Relaxed structures: In0.8125Ga0.1875Sb/InAs0.25Sb0.75 on In0.8125Ga0.1875Sb(001)

Each layer is strained to the substrate's lattice, and an alloy is one quasirandom cell.

A superlattice of the two layers (As6Ga5In43Sb42), relaxed in r2SCAN:
96
Lattice="9.1203 0 0 0 9.1203 0 0 0 38.4734" pbc="T T T"
In 0.004 4.498 0.72
In 9.093 0.057 0.814
Ga 4.556 4.587 0.807
In 4.582 9.09 0.849
Sb 2.354 4.554 2.302
Sb 6.768 4.641 2.343
Sb 2.278 0.008 2.433
Sb 6.834 9.028 2.52
In 2.322 2.322 4.014
In 6.803 2.325 3.995
In 2.287 6.799 3.997
Ga 6.819 6.783 3.986
Sb 9.019 6.817 5.518
Sb 9.118 2.29 5.59
Sb 4.647 6.742 5.586
Sb 4.567 2.376 5.7
Ga 4.581 4.584 7.189
In 9.107 4.573 7.208
In 4.578 9.093 7.193
In 9.099 9.097 7.204
Sb 2.384 4.575 8.725
Sb 6.742 4.561 8.751
Sb 2.294 9.111 8.843
Sb 6.824 0.001 8.871
In 2.326 2.327 10.456
In 6.799 2.325 10.458
In 2.326 6.799 10.45
In 6.798 6.799 10.451
Sb 9.118 6.811 12.027
Sb 9.11 2.308 12.062
Sb 4.577 2.386 12.189
Sb 4.565 6.743 12.16
Ga 4.59 4.583 13.734
In 9.091 4.581 13.729
In 4.576 9.109 13.706
In 9.095 9.1 13.664
Sb 2.376 4.571 15.222
Sb 2.267 9.116 15.287
Sb 6.746 4.65 15.353
Sb 6.842 9.024 15.371
In 2.298 2.303 16.88
In 6.821 2.269 16.923
In 2.306 6.824 16.905
Ga 6.804 6.848 16.929
Sb 9.037 6.843 18.425
Sb 0.019 2.277 18.519
Sb 4.634 6.866 18.518
Sb 4.539 2.258 18.565
In 9.102 4.588 20.099
In 4.473 0.001 20.242
In 4.573 4.565 20.157
In 0.077 9.091 20.151
Sb 2.253 4.576 21.747
As 2.242 9.116 21.74
Sb 6.868 0.01 21.764
Sb 6.864 4.546 21.787
In 2.183 2.193 23.308
In 2.263 6.945 23.3
In 6.95 2.267 23.435
In 6.849 6.848 23.39
As 0.035 2.262 24.928
Sb 4.538 2.263 24.906
Sb 0.02 6.853 25.003
Sb 4.535 6.857 24.981
In 0.006 0.124 26.525
In 0.019 4.433 26.503
In 4.558 0.035 26.602
In 4.545 4.526 26.577
Sb 2.263 0.059 28.205
Sb 6.86 0.059 28.2
Sb 2.262 4.498 28.207
Sb 6.86 4.501 28.202
In 2.265 6.841 29.747
In 6.856 6.854 29.772
In 2.279 2.276 29.939
In 6.84 2.263 29.955
As 0.015 2.248 31.393
As 4.543 2.259 31.385
Sb 0.018 6.865 31.414
Sb 4.543 6.855 31.403
In 0.01 4.449 32.875
In 4.55 4.436 32.904
In 0.09 0.107 32.997
In 4.463 0.122 32.982
Sb 6.83 0.065 34.542
Sb 2.263 4.503 34.537
Sb 6.857 4.49 34.512
As 2.282 0.083 34.551
In 2.295 6.94 35.988
In 6.82 6.828 36.065
In 2.209 2.208 36.204
In 6.931 2.287 36.258
Sb 0.017 6.873 37.642
Sb 4.539 6.764 37.715
As 0.01 2.246 37.751
Sb 4.569 2.356 37.814
